Relaxed structures from a DFT study of gaseous PH2(NH2); name: aminophosphine

They can include metastable forms and fragments. An ion may have rearranged or come apart. Learned potentials proposed many of the starting structures.

The neutral form of PH2(NH2) (4 H, 1 N and 1 P atoms, singlet), relaxed in ωB97X-D3(BJ):
6
pbc="F F F"
P -0.49 -0.748 -0.382
H 0.696 -1.009 -1.126
H -1.025 0.093 -1.388
N -0.001 0.442 0.735
H 0.112 0.111 1.679
H 0.708 1.112 0.483

The cation of PH2(NH2) (4 H, 1 N and 1 P atoms, charge +1, doublet), relaxed in ωB97X-D3(BJ):
6
pbc="F F F"
P -0.223 -0.722 -0.444
H 0.702 -0.653 -1.501
H -1.493 -0.34 -0.91
N 0.231 0.406 0.644
H -0.425 0.771 1.327
H 1.208 0.538 0.885
